Relaxed structures: BaAuGa

One point defect at a time was put into BaAuGa: Ga vacancy; Ba vacancy. The perfect cell has 24 atoms. Its lattice was held, and the atoms relaxed.

BaAuGa (P213), relaxed in PBEsol:
{"group": "P2_13", "cell": {"a": 6.902}, "sites": [["Au", "4a", 0.1657, 0.3343, 0.6657], ["Ba", "4a", 0.1127, 0.1127, 0.1127], ["Ga", "4a", 0.0872, 0.5872, 0.9128]]}

A neutral Ga vacancy in BaAuGa (P213), 24-atom cell, relaxed in PBEsol:
{"group": "R3", "cell": {"a": 9.761, "c": 23.91}, "sites": [["Au", "3a", 0, 0, 0.084], ["Au", "3a", 0, 0, 0.5764], ["Au", "9b", 0.0991, 0.713, 0.9746], ["Au", "9b", 0.1732, 0.7024, 0.4709], ["Ba", "3a", 0, 0, 0.4452], ["Ba", "3a", 0, 0, 0.9402], ["Ba", "9b", 0.0854, 0.4037, 0.3523], ["Ba", "9b", 0.0991, 0.4093, 0.8533], ["Ga", "3a", 0, 0, 0.2974], ["Ga", "9b", 0.03, 0.752, 0.0748], ["Ga", "9b", 0.0484, 0.61, 0.2285]]}

A neutral Ba vacancy in BaAuGa (P213), 24-atom cell, relaxed in PBEsol:
{"group": "R3", "cell": {"a": 9.761, "c": 23.91}, "sites": [["Au", "3a", 0, 0, 0.0833], ["Au", "3a", 0, 0, 0.5823], ["Au", "9b", 0.1028, 0.7069, 0.9752], ["Au", "9b", 0.1142, 0.7277, 0.4701], ["Ba", "3a", 0, 0, 0.4431], ["Ba", "9b", 0.0037, 0.259, 0.683], ["Ba", "9b", 0.0977, 0.3934, 0.8547], ["Ga", "3a", 0, 0, 0.2934], ["Ga", "3a", 0, 0, 0.7949], ["Ga", "9b", 0.0368, 0.7674, 0.5663], ["Ga", "9b", 0.057, 0.6093, 0.7371]]}
